Relaxed structures from a DFT study of Hf on Al's site in YAl3N4 (Cm)

They can include metastable forms and reference structures, such as a clean host or a free molecule. Learned potentials proposed many of the starting structures, and made any amorphous part.

A periodic cell (Al26HfN36Y9, charge +1), relaxed in r2SCAN:
72
Lattice="0 -9.8123 0 9.1326 0 5.0285 -8.6343 -4.9061 5.0669" pbc="T T T"
Y 0.007 -6.548 0.004
N 0.155 -4.907 1.337
N 0.153 -8.183 1.366
N 0.154 -1.632 1.368
Al 1.892 -8.152 2.038
Al 1.893 -1.661 2.039
Al 1.864 -4.906 2.065
Al -1.374 -8.149 2.413
Al -1.33 -4.907 2.443
Al -1.374 -1.663 2.415
N -1.289 -9.811 3.415
N 4.737 -8.179 3.396
N -1.205 -6.546 3.431
N 4.715 -4.907 3.428
N -1.205 -3.268 3.43
N 4.737 -1.633 3.396
N -4.688 -9.813 3.925
N 1.365 -8.093 3.929
N 1.297 -4.906 3.939
N 1.366 -1.717 3.93
N -4.622 -6.54 3.97
N -4.622 -3.271 3.972
Al 6.338 -8.185 4.437
Al 6.337 -1.628 4.439
Al -5.531 -11.463 4.467
Hf 0.429 -9.811 4.538
Al -5.529 -8.162 4.467
Al 0.402 -6.496 4.464
Al -5.512 -4.907 4.468
Al 6.323 -4.907 4.467
Al 0.402 -3.316 4.463
Y -2.81 -9.81 5.047
Y 3.306 -8.134 5.046
Y 3.214 -4.908 5.039
Y 3.305 -1.676 5.045
Y -8.627 -8.173 5.07
Y -2.693 -6.549 5.054
Y -8.612 -4.909 5.071
Y -2.691 -3.27 5.055
N 3.31 -9.812 6.344
N -2.553 -11.429 6.388
N -2.553 -8.197 6.39
N 3.363 -6.524 6.397
N -2.545 -4.908 6.389
N 3.363 -3.29 6.399
N -5.795 -11.437 6.5
N -5.794 -8.188 6.499
N 5.998 -8.178 6.476
N 0.106 -6.547 6.501
N -5.81 -4.906 6.515
N 6.035 -4.907 6.504
N 0.107 -3.265 6.5
N 5.998 -1.635 6.479
N 0.088 -9.813 6.639
Al 5.034 -9.812 7.107
Al 5.063 -6.526 7.135
Al -0.849 -4.905 7.137
Al 5.063 -3.288 7.137
Al -0.879 -11.465 7.179
Al -0.879 -8.159 7.181
Al -4.031 -11.443 7.502
Al 1.909 -9.813 7.547
Al -4.032 -8.182 7.504
Al 1.875 -6.538 7.493
Al -4.031 -4.906 7.488
Al 1.875 -3.276 7.493
N 1.994 -11.463 8.486
N 1.995 -8.163 8.486
N 1.999 -4.907 8.481
N -1.429 -11.453 9.027
N -1.43 -8.171 9.029
N -1.404 -4.907 9.008

A periodic cell (Al26HfN36Y9, charge -1), relaxed in r2SCAN:
72
Lattice="0 -9.8123 0 9.1326 0 5.0285 -8.6343 -4.9061 5.0669" pbc="T T T"
Y 0.014 -9.816 0.022
N 0.138 -8.13 1.297
N 0.137 -4.943 1.292
N 0.184 -1.65 1.363
Al 1.917 -1.671 2.046
Al 1.824 -8.138 2.07
Al 1.815 -4.914 2.081
Al -1.372 -8.136 2.379
Al -1.363 -4.945 2.393
Al -1.381 -1.663 2.392
Al 4.485 -6.542 2.505
N -1.298 -9.776 3.248
N -1.254 -3.324 3.301
N -1.246 -6.544 3.419
N 4.74 -1.647 3.367
N 4.657 -8.207 3.462
N 4.644 -4.886 3.487
N 1.267 -8.086 3.928
N 1.216 -4.872 3.943
N 1.448 -1.768 3.923
N -4.62 -9.829 3.96
N -4.608 -6.546 3.98
N -4.562 -3.279 4.006
N 7.19 -3.276 3.975
N 7.204 -0.002 3.969
Al 6.29 -8.171 4.449
Al 0.369 -6.504 4.442
Al 6.328 -1.639 4.435
Al -5.479 -11.469 4.517
Al -5.479 -8.187 4.503
Al -5.479 -4.901 4.505
Al 6.284 -4.926 4.464
Al 0.312 -3.235 4.466
Hf 0.36 -10.008 4.569
Y -2.671 -9.898 5.05
Y -2.585 -13.013 5.075
Y -8.623 -8.18 5.066
Y 3.171 -8.173 5.056
Y -2.689 -6.552 5.074
Y 3.125 -4.902 5.064
Y 3.361 -1.676 5.072
N 3.351 -9.822 6.387
N -2.534 -8.232 6.392
N 3.341 -6.54 6.403
N -2.549 -4.886 6.397
N 3.372 -3.301 6.433
N 5.978 -1.652 6.445
N -5.847 -11.439 6.549
N -2.719 -11.444 6.506
N -5.793 -8.206 6.504
N 5.99 -8.156 6.468
N 0.099 -6.55 6.545
N -5.819 -4.899 6.525
N 6.008 -4.939 6.477
N 0.121 -3.326 6.591
N 0.163 -9.775 6.746
Al -0.916 -11.443 7.027
Al 5.08 -9.804 7.131
Al 5.049 -6.543 7.123
Al -0.862 -8.179 7.199
Al -0.858 -4.912 7.175
Al 5.087 -3.309 7.157
Al -4.033 -8.214 7.496
Al 1.886 -6.547 7.535
Al -4.048 -4.892 7.493
Al 1.885 -3.291 7.531
Al 1.942 -9.816 7.58
N 2.073 -11.474 8.507
N 2.05 -8.168 8.529
N 2.032 -4.92 8.527
N -1.478 -11.456 8.987
Y 0.476 -11.446 9.994

A periodic cell (Al26HfN36Y9, charge -1, atomic moments summing to 1.2 μB), relaxed in r2SCAN:
72
Lattice="0 -9.8123 0 9.1326 0 5.0285 -8.6343 -4.9061 5.0669" pbc="T T T"
N 0.157 -8.139 1.297
N 0.141 -4.925 1.313
N 0.178 -1.659 1.314
Al 1.897 -1.692 2.03
Al 1.849 -8.133 2.06
Al 1.837 -4.912 2.075
Al -1.347 -8.13 2.384
Al -1.366 -4.924 2.403
Al -1.344 -1.667 2.39
N -1.278 -9.785 3.253
N 4.677 -8.19 3.446
N -1.247 -6.53 3.42
N -1.242 -3.311 3.353
N 4.724 -1.635 3.39
N 4.678 -4.892 3.45
N 1.262 -8.047 3.896
N 1.252 -4.904 3.937
N 1.363 -1.837 3.856
N -4.571 -9.819 4.01
N -4.619 -6.535 3.962
N -4.584 -3.272 3.982
N 7.187 -3.264 3.963
Al 0.374 -6.497 4.439
Al 0.352 -3.293 4.431
Al -5.473 -11.45 4.504
Al -5.474 -8.185 4.493
Al 6.298 -8.168 4.457
Al -5.496 -4.896 4.484
Al 6.294 -4.911 4.46
Al 6.314 -1.631 4.454
Hf 0.449 -9.923 4.553
Y 3.263 -11.398 5.043
Y -2.627 -9.859 5.05
Y 3.167 -4.887 5.042
Y -2.633 -13.032 5.063
Y 3.179 -8.222 5.055
Y -2.704 -6.54 5.056
Y -8.623 -4.904 5.069
N -2.543 -8.201 6.39
N 3.339 -6.535 6.377
N -2.562 -4.885 6.391
N 3.355 -3.256 6.392
N -5.82 -11.438 6.524
N -2.643 -11.438 6.476
N 3.468 -9.804 6.479
N -5.787 -8.205 6.492
N 6.032 -8.141 6.472
N 0.096 -6.536 6.532
N -5.823 -4.904 6.514
N 6.003 -4.914 6.474
N 0.104 -3.292 6.548
N 6.032 -1.653 6.465
N 0.141 -9.781 6.722
Al -0.894 -11.446 7.113
Al 5.045 -6.539 7.107
Al 5.064 -3.27 7.124
Al 5.155 -9.803 7.16
Al -0.869 -8.158 7.189
Al -0.867 -4.901 7.16
Al -4.102 -11.444 7.546
Al -4.037 -8.193 7.5
Al 1.893 -6.536 7.51
Al -4.056 -4.894 7.497
Al 1.889 -3.267 7.504
Al 1.974 -9.806 7.556
N 2.063 -11.456 8.502
N 2.052 -8.159 8.512
N 2.018 -4.9 8.495
N -1.455 -11.449 9.009
N -1.432 -4.9 9.021
Y 0.499 -11.438 10.026
Y 0.508 -8.192 10.066

A periodic cell (Al26HfN36Y9, charge -3), relaxed in r2SCAN:
72
Lattice="0 -9.8123 0 9.1326 0 5.0285 -8.6343 -4.9061 5.0669" pbc="T T T"
Y -0.031 -9.827 0.061
N 0.126 -4.938 1.242
N 0.162 -8.132 1.32
N 0.175 -1.703 1.323
Al 1.807 -4.92 2.047
Al 1.858 -8.143 2.091
Al 1.889 -1.694 2.069
Al -3.713 -9.82 2.202
Al -1.427 -8.111 2.298
Al -1.422 -1.728 2.299
Al -1.375 -4.944 2.352
N -1.812 -9.823 2.812
N -1.264 -3.341 3.292
N 4.66 -8.192 3.417
N -1.254 -6.541 3.357
N 4.682 -1.634 3.384
N 4.647 -4.899 3.47
N 1.366 -8.061 3.914
N 1.181 -4.904 3.897
N 1.44 -1.809 3.874
N -4.581 -6.532 3.967
N -4.556 -3.295 3.987
N 7.176 -0.01 3.965
N -4.502 -9.825 4.107
Al 0.338 -3.213 4.339
Al 6.279 -8.148 4.426
Al 0.362 -6.568 4.394
Al 6.284 -1.677 4.425
Al -5.405 -11.437 4.537
Al -5.411 -8.211 4.517
Al -5.481 -4.906 4.513
Al 6.28 -4.915 4.452
Hf 0.604 -9.869 4.879
Y -2.403 -9.833 4.998
Y 3.085 -4.893 5.006
Y -2.591 -13.013 5.054
Y 3.314 -11.399 5.15
Y -2.654 -6.567 5.057
Y 3.285 -8.248 5.154
N 5.981 -8.011 6.344
N 5.977 -1.815 6.34
N -2.603 -8.2 6.425
N 3.314 -6.496 6.384
N -2.557 -4.889 6.38
N 3.324 -3.321 6.412
N -5.833 -11.443 6.537
N -2.66 -11.419 6.463
N -5.814 -8.209 6.502
N -5.821 -4.911 6.51
N 5.998 -4.924 6.455
N 3.682 -9.81 6.571
N 0.095 -6.536 6.563
N 0.104 -3.303 6.637
N 0.19 -9.802 6.891
Al -0.91 -11.466 7.112
Al 5.037 -6.508 7.087
Al 5.052 -3.324 7.103
Al -0.897 -8.169 7.156
Al -0.872 -4.906 7.182
Al -4.12 -11.435 7.526
Al -4.089 -8.203 7.496
Al 1.891 -6.535 7.536
Al -4.063 -4.904 7.482
Al 1.883 -3.29 7.543
Al 2.116 -9.829 7.566
N 2.14 -11.474 8.526
N 2.127 -8.165 8.512
N 2.009 -4.919 8.56
N -1.46 -11.446 8.992
N -1.447 -8.187 9.007
Y 0.515 -11.467 9.978
Y 0.53 -8.195 10.004

A periodic cell (Al26HfN36Y9, charge -3, atomic moments summing to 1 μB), relaxed in r2SCAN:
72
Lattice="0 -9.8123 0 9.1326 0 5.0285 -8.6343 -4.9061 5.0669" pbc="T T T"
Y -0.03 -9.812 0.053
N 0.128 -4.905 1.244
N 0.174 -8.122 1.317
N 0.175 -1.692 1.316
Al 1.806 -4.904 2.049
Al 1.873 -8.132 2.083
Al 1.871 -1.676 2.084
Al -3.659 -9.814 2.226
Al -1.402 -8.092 2.313
Al -1.401 -1.725 2.313
Al -1.363 -4.906 2.361
N -1.758 -9.814 2.883
N -1.238 -6.503 3.345
N -1.24 -3.312 3.348
N 4.658 -8.189 3.423
N 4.659 -1.626 3.424
N 4.661 -4.909 3.463
N 1.369 -8.049 3.905
N 1.197 -4.901 3.907
N 1.361 -1.754 3.906
N 7.175 -9.811 3.961
N -4.585 -6.527 3.974
N -4.587 -3.284 3.973
N -4.491 -9.812 4.136
Al 6.279 -8.144 4.443
Al 0.356 -6.561 4.404
Al 0.352 -3.246 4.408
Al 6.279 -1.668 4.443
Al -5.429 -11.414 4.495
Al -5.428 -8.21 4.497
Al -5.496 -4.906 4.504
Al 6.289 -4.906 4.458
Hf 0.59 -9.808 4.798
Y -2.642 -13.042 5.049
Y -2.447 -9.813 5.05
Y -2.637 -6.586 5.048
Y 3.11 -4.909 5.005
Y 3.29 -11.352 5.186
Y 3.292 -8.277 5.193
N -2.652 -11.448 6.447
N -2.652 -8.178 6.448
N 6.02 -8.004 6.37
N 3.326 -6.496 6.396
N -2.577 -4.907 6.384
N 3.325 -3.318 6.393
N 6.023 -1.812 6.369
N -5.835 -11.431 6.519
N -5.835 -8.192 6.521
N -5.827 -4.906 6.514
N 6.001 -4.907 6.467
N 3.776 -9.819 6.606
N 0.085 -6.527 6.569
N 0.084 -3.286 6.569
N 0.022 -9.814 6.858
Al 5.048 -6.502 7.098
Al 5.048 -3.311 7.096
Al -0.936 -11.45 7.158
Al -0.936 -8.175 7.157
Al -0.884 -4.907 7.17
Al 2.058 -9.815 7.429
Al -4.116 -11.442 7.521
Al -4.116 -8.186 7.523
Al 1.876 -6.537 7.52
Al -4.073 -4.908 7.503
Al 1.876 -3.28 7.519
N 2.111 -11.45 8.468
N 2.115 -8.18 8.469
N 1.994 -4.908 8.543
N -1.456 -11.449 9.016
N -1.458 -8.173 9.014
Y 0.532 -11.444 9.985
Y 0.532 -8.179 9.982

A periodic cell (Al26HfN36Y9, charge -2, atomic moments summing to 0.5 μB), relaxed in r2SCAN:
72
Lattice="0 -9.8123 0 9.1326 0 5.0285 -8.6343 -4.9061 5.0669" pbc="T T T"
Y -0.029 -9.82 0.071
N 0.167 -8.131 1.341
N 0.129 -4.912 1.276
N 0.168 -1.695 1.343
Al 1.875 -8.137 2.088
Al 1.821 -4.912 2.055
Al 1.873 -1.686 2.091
Al -3.721 -9.821 2.192
Al -1.428 -8.103 2.306
Al -1.428 -1.728 2.306
Al -1.367 -4.914 2.387
N -1.809 -9.822 2.84
N 4.682 -8.187 3.398
N -1.249 -6.526 3.369
N -1.249 -3.304 3.373
N 4.681 -1.643 3.397
N 4.682 -4.917 3.454
N 1.369 -8.045 3.914
N 1.21 -4.91 3.908
N 1.364 -1.774 3.92
N -4.593 -6.53 3.972
N -4.596 -3.297 3.97
N -4.531 -9.82 4.1
Al 6.296 -8.151 4.421
Al 0.365 -6.552 4.406
Al 0.365 -3.273 4.411
Al 6.296 -1.678 4.42
Al -5.43 -11.439 4.52
Al -5.43 -8.201 4.521
Al -5.508 -4.915 4.503
Al 6.303 -4.913 4.455
Hf 0.595 -9.816 4.796
Y -2.462 -9.82 4.993
Y 3.126 -4.918 5.001
Y -2.664 -13.063 5.053
Y 3.307 -11.395 5.14
Y 3.306 -8.252 5.142
Y -2.659 -6.584 5.054
N 5.984 -8.018 6.345
N 5.985 -1.814 6.343
N -2.595 -11.434 6.422
N -2.597 -8.213 6.427
N 3.318 -6.51 6.39
N -2.567 -4.917 6.385
N 3.316 -3.325 6.39
N -5.817 -11.439 6.523
N -5.817 -8.198 6.524
N 0.096 -6.541 6.545
N -5.83 -4.913 6.518
N 6.006 -4.915 6.467
N 0.095 -3.288 6.544
N 3.668 -9.827 6.563
N 0.194 -9.823 6.822
Al -0.885 -11.463 7.148
Al -0.885 -8.178 7.148
Al 5.039 -6.507 7.094
Al 5.037 -3.323 7.093
Al -0.871 -4.915 7.161
Al -4.078 -11.438 7.503
Al -4.079 -8.207 7.504
Al 1.88 -6.54 7.525
Al -4.067 -4.916 7.49
Al 1.879 -3.294 7.525
Al 2.112 -9.824 7.573
N 2.108 -11.479 8.511
N 2.11 -8.168 8.511
N 1.98 -4.917 8.544
N -1.432 -11.449 8.996
N -1.432 -8.19 8.996
N -1.443 -4.914 9.018
Y 0.528 -11.453 10.022
Y 0.53 -8.184 10.021

A periodic cell (Al26HfN36Y9, charge -2, atomic moments summing to 1.8 μB), relaxed in r2SCAN:
72
Lattice="0 -9.8123 0 9.1326 0 5.0285 -8.6343 -4.9061 5.0669" pbc="T T T"
N 0.18 -8.134 1.272
N 0.143 -4.914 1.278
N 0.182 -1.695 1.274
Al 1.875 -8.13 2.034
Al 1.875 -1.697 2.035
Al 1.825 -4.913 2.064
Al -1.342 -8.14 2.351
Al -1.363 -4.914 2.375
Al -1.341 -1.688 2.353
N -1.312 -9.819 3.143
N -1.241 -6.517 3.345
N -1.242 -3.312 3.346
N 4.679 -8.202 3.429
N 4.678 -1.629 3.43
N 4.648 -4.916 3.478
N 1.329 -8.022 3.853
N 1.23 -4.911 3.925
N 1.325 -1.801 3.856
N -4.532 -9.821 4.019
N 7.167 -6.556 3.95
N -4.567 -6.545 3.98
N -4.567 -3.284 3.979
N 7.166 -3.274 3.951
Al 0.355 -6.542 4.41
Al 0.354 -3.284 4.413
Al -5.435 -11.448 4.509
Al -5.435 -8.194 4.51
Al 6.293 -8.178 4.454
Al -5.466 -4.915 4.496
Al 6.281 -4.915 4.458
Al 6.293 -1.651 4.455
Hf 0.409 -9.818 4.56
Y -2.625 -13.044 5.063
Y 3.206 -11.401 5.07
Y -2.559 -9.821 5.064
Y 3.208 -8.24 5.069
Y -2.623 -6.602 5.063
Y -8.626 -4.915 5.069
Y 3.132 -4.915 5.051
N 6.031 -8.142 6.45
N 3.353 -6.551 6.391
N -2.559 -4.917 6.382
N 3.352 -3.279 6.39
N 6.032 -1.688 6.45
N -5.805 -11.433 6.511
N -2.63 -11.439 6.468
N 3.51 -9.821 6.495
N -5.805 -8.209 6.512
N -2.631 -8.204 6.471
N -5.816 -4.914 6.509
N 6.003 -4.915 6.467
N 0.109 -6.532 6.565
N 0.108 -3.3 6.565
N 0.177 -9.823 6.831
Al -0.885 -11.445 7.126
Al -0.885 -8.197 7.126
Al 5.065 -6.546 7.114
Al 5.066 -3.283 7.113
Al 5.204 -9.821 7.174
Al -0.866 -4.916 7.166
Al -4.095 -11.445 7.539
Al -4.096 -8.198 7.541
Al 1.903 -6.549 7.522
Al -4.054 -4.916 7.492
Al 1.903 -3.283 7.521
Al 2.001 -9.821 7.565
N 2.105 -11.477 8.514
N 2.106 -8.167 8.515
N 2.043 -4.915 8.513
N -1.443 -4.914 9.023
Y 0.507 -11.436 10
Y 0.507 -8.203 10.001

A periodic cell (Al26HfN36Y9, atomic moments summing to 0.7 μB), relaxed in r2SCAN:
72
Lattice="0 -9.8123 0 9.1326 0 5.0285 -8.6343 -4.9061 5.0669" pbc="T T T"
N 0.156 -8.162 1.33
N 0.14 -4.907 1.339
N 0.156 -1.652 1.331
Al 1.876 -8.13 2.043
Al 1.876 -1.683 2.044
Al 1.852 -4.907 2.071
Al -1.349 -8.146 2.409
Al -1.366 -4.907 2.426
Al -1.35 -1.667 2.41
N -1.244 -9.812 3.353
N 4.73 -8.171 3.394
N -1.244 -6.529 3.424
N 4.71 -4.907 3.416
N -1.244 -3.285 3.425
N 4.73 -1.643 3.394
N 1.307 -7.999 3.889
N 1.279 -4.905 3.935
N 1.305 -1.812 3.892
N -4.627 -9.811 3.972
N -4.634 -6.537 3.955
N -4.634 -3.274 3.955
Al 6.324 -8.179 4.447
Al 0.377 -6.477 4.445
Al 0.376 -3.335 4.446
Al 6.324 -1.633 4.446
Al -5.51 -11.451 4.474
Hf 0.525 -9.812 4.534
Al -5.511 -8.172 4.475
Al -5.526 -4.906 4.459
Al 6.31 -4.906 4.456
Y 3.249 -11.414 5.013
Y -2.711 -9.813 5.025
Y 3.248 -8.21 5.011
Y 3.203 -4.906 5.025
Y -2.716 -6.543 5.052
Y -8.617 -4.907 5.066
Y -2.716 -3.27 5.052
N -2.551 -11.43 6.385
N 3.412 -9.812 6.434
N -2.552 -8.196 6.385
N 3.345 -6.546 6.369
N -2.567 -4.907 6.393
N 3.344 -3.266 6.369
N -5.798 -11.431 6.491
N -5.797 -8.193 6.493
N 6.028 -8.164 6.476
N 0.092 -6.539 6.506
N -5.829 -4.907 6.504
N 6.008 -4.905 6.477
N 0.091 -3.273 6.507
N 6.029 -1.647 6.477
N 0.118 -9.813 6.637
Al 5.101 -9.812 7.128
Al 5.045 -6.54 7.109
Al -0.868 -4.906 7.143
Al 5.045 -3.27 7.109
Al -0.874 -11.466 7.169
Al -0.875 -8.157 7.169
Al -4.038 -11.438 7.495
Al 1.953 -9.812 7.547
Al -4.039 -8.187 7.496
Al 1.879 -6.542 7.481
Al -4.062 -4.907 7.496
Al 1.877 -3.271 7.481
N 2.014 -11.46 8.489
N 2.014 -8.165 8.489
N 1.992 -4.906 8.467
N -1.436 -11.449 9.015
N -1.436 -8.173 9.016
N -1.418 -4.905 9.011
Y 0.503 -11.441 10.076
Y 0.503 -8.185 10.076

A periodic cell (Al26HfN36Y9, charge +1), relaxed in r2SCAN:
72
Lattice="0 -9.8123 0 9.1326 0 5.0285 -8.6343 -4.9061 5.0669" pbc="T T T"
N 0.134 -8.197 1.314
N 0.166 -4.91 1.34
N 0.133 -1.622 1.315
Al 1.817 -8.165 2.078
Al 1.857 -4.91 2.089
Al 1.817 -1.652 2.078
Al -1.326 -8.184 2.446
Al -1.321 -4.909 2.43
Al -1.325 -1.634 2.447
N -1.216 -9.815 3.436
N -1.181 -6.546 3.409
N 4.731 -4.91 3.422
N -1.184 -3.274 3.409
N 4.709 -8.047 3.529
N 4.71 -1.77 3.531
N 1.28 -8.181 3.94
N 1.278 -1.636 3.939
N -4.614 -9.815 3.977
N -4.639 -6.535 3.969
N 1.304 -4.908 3.957
N -4.643 -3.284 3.969
Al -5.514 -11.447 4.475
Al 0.396 -9.815 4.459
Al -5.513 -8.183 4.477
Al 6.333 -8.121 4.519
Al 0.413 -6.539 4.457
Al -5.548 -4.91 4.457
Al 6.343 -4.909 4.453
Al 0.411 -3.279 4.457
Al 6.334 -1.696 4.52
Y 9.056 -9.815 4.995
Y -2.682 -6.583 4.976
Y 3.237 -4.917 5.034
Y -2.684 -3.233 4.975
Y 3.165 -11.476 5.096
Y -8.602 -11.444 5.06
Y -2.685 -9.812 5.067
Y -8.601 -8.188 5.06
Y 3.167 -8.155 5.097
N -2.469 -4.908 6.279
N -2.568 -11.473 6.399
N 3.371 -9.818 6.391
N -2.568 -8.153 6.401
N 3.361 -6.522 6.409
N 3.359 -3.303 6.408
N -5.819 -11.454 6.522
N 0.102 -9.814 6.503
N -5.82 -8.177 6.524
N 6.034 -8.174 6.512
N 0.124 -6.547 6.509
N -5.852 -4.909 6.502
N 6.035 -4.908 6.493
N 0.125 -3.269 6.509
N 6.035 -1.646 6.514
Al -0.853 -11.455 7.137
Al 5.073 -9.816 7.137
Al -0.853 -8.172 7.139
Al 5.068 -6.533 7.127
Al -0.798 -4.908 7.101
Al 5.066 -3.285 7.127
Al -4.056 -11.404 7.497
Al 1.877 -9.815 7.496
Al -4.056 -8.227 7.498
Al 1.878 -6.543 7.505
Al 1.878 -3.277 7.506
Hf -3.979 -4.908 7.563
N 2.013 -11.447 8.471
N 2.014 -8.184 8.472
N 1.958 -4.911 8.493
N -1.397 -11.443 9.011
N -1.396 -8.186 9.013
N -1.55 -4.907 8.953

A periodic cell (Al26HfN36Y9, charge -1), relaxed in r2SCAN:
72
Lattice="0 -9.8123 0 9.1326 0 5.0285 -8.6343 -4.9061 5.0669" pbc="T T T"
Y 0.155 -0.01 0.088
N 0.128 -4.917 1.335
N 0.068 -1.722 1.349
N 0.069 -8.111 1.35
N 2.491 -9.822 1.524
Al 1.737 -8.139 2.127
Al 1.822 -4.916 2.085
Al 1.736 -1.692 2.125
Al -1.389 -8.164 2.455
Al -1.346 -4.916 2.453
Al -1.389 -1.668 2.456
N -1.217 -9.822 3.405
N 4.746 -8.089 3.434
N 4.717 -4.917 3.406
N 4.744 -1.743 3.435
N -1.247 -6.538 3.46
N -1.248 -3.295 3.458
N -4.663 -12.999 3.868
N -4.663 -6.646 3.866
N -4.62 -9.82 3.955
N 1.243 -8.162 3.985
N 1.255 -4.914 3.955
N 1.242 -1.666 3.982
N 7.312 -0.01 4.035
Al -5.513 -11.434 4.446
Al -5.514 -8.209 4.446
Al 6.325 -4.915 4.438
Al 0.378 -9.821 4.461
Al 6.377 -8.188 4.466
Al 0.365 -6.539 4.514
Al 0.364 -3.291 4.513
Al 6.377 -1.642 4.469
Al -5.347 -4.914 4.559
Y -2.691 -9.821 5.027
Y 3.208 -8.186 5.012
Y 3.202 -4.912 5.004
Y 3.206 -1.646 5.008
Y -2.776 -6.456 5.052
Y -2.773 -3.372 5.053
N 3.373 -6.55 6.325
N 3.375 -3.275 6.328
N -2.571 -11.483 6.358
N 3.348 -9.823 6.36
N -2.571 -8.158 6.357
N -5.839 -11.456 6.534
N 0.083 -9.821 6.491
N -5.839 -8.188 6.533
N 6.013 -8.191 6.471
N 0.211 -6.577 6.549
N -2.233 -4.914 6.483
N 6.028 -4.915 6.475
N 0.209 -3.253 6.545
N 6.013 -1.639 6.473
Al -0.859 -11.481 7.112
Al 5.051 -9.822 7.11
Al -0.859 -8.161 7.112
Al 5.061 -6.57 7.091
Al 5.063 -3.259 7.092
Al -0.629 -4.915 7.223
Hf -4.082 -4.915 7.35
Al -4.043 -11.417 7.478
Al 1.861 -9.822 7.464
Al -4.042 -8.228 7.478
Al 1.964 -6.559 7.519
Al 1.964 -3.271 7.518
N 2.012 -11.43 8.467
N 2.012 -8.214 8.467
N 2.073 -4.916 8.49
N -1.418 -11.446 8.983
N -1.419 -8.195 8.983
Y 0.503 -11.44 10.055
Y 0.502 -8.207 10.055

A periodic cell (Al26HfN36Y9, charge -1, atomic moments summing to 1.2 μB), relaxed in r2SCAN:
72
Lattice="0 -9.8123 0 9.1326 0 5.0285 -8.6343 -4.9061 5.0669" pbc="T T T"
N 0.131 -8.207 1.327
N 0.129 -1.631 1.326
N 0.148 -4.917 1.366
Al 1.835 -8.213 2.088
Al 1.85 -4.916 2.088
Al 1.833 -1.621 2.086
Al -1.344 -4.916 2.45
Al -1.327 -8.183 2.458
Al -1.327 -1.65 2.459
Hf 4.64 -9.823 2.669
N -1.188 -9.823 3.421
N -1.2 -6.547 3.431
N 4.751 -4.916 3.379
N -1.202 -3.286 3.433
N 4.761 -7.917 3.481
N 4.759 -1.915 3.487
N 1.26 -8.17 3.945
N 1.258 -1.659 3.942
N -4.624 -9.821 3.98
N -4.653 -6.545 3.955
N 1.309 -4.915 3.961
N -4.653 -3.284 3.956
Al 6.35 -4.914 4.425
Al -5.524 -11.453 4.469
Al 0.418 -9.821 4.452
Al -5.525 -8.189 4.469
Al 6.312 -8.133 4.513
Al 0.412 -6.544 4.468
Al -5.559 -4.915 4.458
Al 0.411 -3.285 4.468
Al 6.313 -1.699 4.515
Y 3.219 -11.403 5.033
Y -2.675 -9.818 5.011
Y 3.221 -8.238 5.03
Y -2.714 -6.551 5.011
Y 3.27 -4.915 5.009
Y -2.715 -3.275 5.015
Y -8.599 -11.455 5.082
Y -8.6 -8.194 5.08
N -2.472 -4.915 6.327
N -2.54 -11.449 6.358
N -2.541 -8.187 6.359
N 3.354 -6.543 6.372
N -5.9 -4.919 6.431
N 3.354 -3.288 6.373
N -5.832 -11.451 6.501
N 0.102 -9.82 6.509
N 3.316 -9.821 6.476
N -5.831 -8.194 6.502
N 6.037 -8.174 6.53
N 0.121 -6.558 6.504
N 6.021 -4.915 6.481
N 0.122 -3.269 6.505
N 6.038 -1.659 6.53
Al -0.851 -11.456 7.134
Al 5.044 -9.821 7.106
Al -0.852 -8.182 7.133
Al 5.042 -6.549 7.114
Al -0.804 -4.914 7.104
Al 5.043 -3.281 7.115
Al -4.041 -11.381 7.449
Al 1.842 -9.821 7.516
Al -4.041 -8.261 7.452
Al 1.883 -6.555 7.476
Al 1.882 -3.274 7.476
N 1.992 -11.467 8.487
N 1.992 -8.175 8.486
N 1.959 -4.914 8.456
N -1.371 -11.443 9.011
N -1.371 -8.197 9.01
N -1.526 -4.914 8.963
Y 0.449 -4.918 10.057

A periodic cell (Al26HfN36Y9, charge -3, atomic moments summing to 1.2 μB), relaxed in r2SCAN:
72
Lattice="0 -9.8123 0 9.1326 0 5.0285 -8.6343 -4.9061 5.0669" pbc="T T T"
N 2.38 -9.688 1.318
N 0.009 -8.049 1.345
N 0.099 -4.923 1.365
N 0.104 -1.69 1.385
Al 1.704 -8.098 2.088
Al 1.808 -4.918 2.086
Al 1.842 -1.597 2.127
Al -1.418 -8.14 2.464
Al -1.384 -4.915 2.464
Al -1.351 -1.664 2.494
N -1.228 -9.795 3.418
N 4.759 -8.068 3.427
N 4.733 -4.895 3.374
N -1.282 -6.518 3.482
N -1.273 -3.307 3.484
N 4.921 -1.833 3.56
N -4.678 -6.647 3.839
N -4.661 -13.01 3.884
N -4.622 -9.835 3.947
N 1.163 -11.476 3.988
N 1.204 -8.14 3.955
N 1.258 -4.91 3.965
N 7.353 -9.817 4.072
Al -5.511 -8.219 4.427
Al 6.337 -4.897 4.42
Al -5.519 -11.447 4.453
Al 0.371 -9.811 4.456
Al 6.371 -8.2 4.459
Al 0.344 -6.528 4.517
Al 0.349 -3.29 4.515
Al 6.464 -1.662 4.545
Al -5.376 -4.917 4.584
Y 3.201 -1.613 4.895
Y -2.702 -9.829 5.029
Y 3.188 -8.242 4.951
Y 3.234 -4.902 4.992
Y -8.526 -8.188 5.081
Y -2.815 -6.488 5.104
Y -2.784 -3.417 5.107
Y -8.405 -14.695 5.179
N -2.566 -11.491 6.346
N 3.37 -6.566 6.28
N 3.378 -3.253 6.313
N 3.355 -9.855 6.363
N -2.53 -8.196 6.376
N -5.846 -11.437 6.538
N 0.095 -9.83 6.496
N -5.881 -8.245 6.47
N 6.004 -8.195 6.474
N 0.204 -6.588 6.539
N -2.264 -4.95 6.539
N 6.011 -4.914 6.464
N 0.187 -3.26 6.544
N 6.066 -1.645 6.532
Al -0.86 -11.486 7.102
Al 5.051 -9.839 7.1
Al -0.829 -8.175 7.139
Al 5.037 -6.579 7.072
Al 5.05 -3.243 7.098
Al -0.641 -4.931 7.252
Hf -4.166 -5.006 7.427
Al -4.033 -11.417 7.485
Al 1.877 -9.843 7.452
Al -4.045 -8.156 7.465
Al 1.967 -6.569 7.478
Al 1.96 -3.277 7.484
N 2.023 -8.223 8.434
N 2.036 -4.929 8.418
N 2.009 -11.448 8.471
N -1.431 -11.446 8.969
N -1.308 -8.226 9.026
Y 0.478 -11.404 10.038
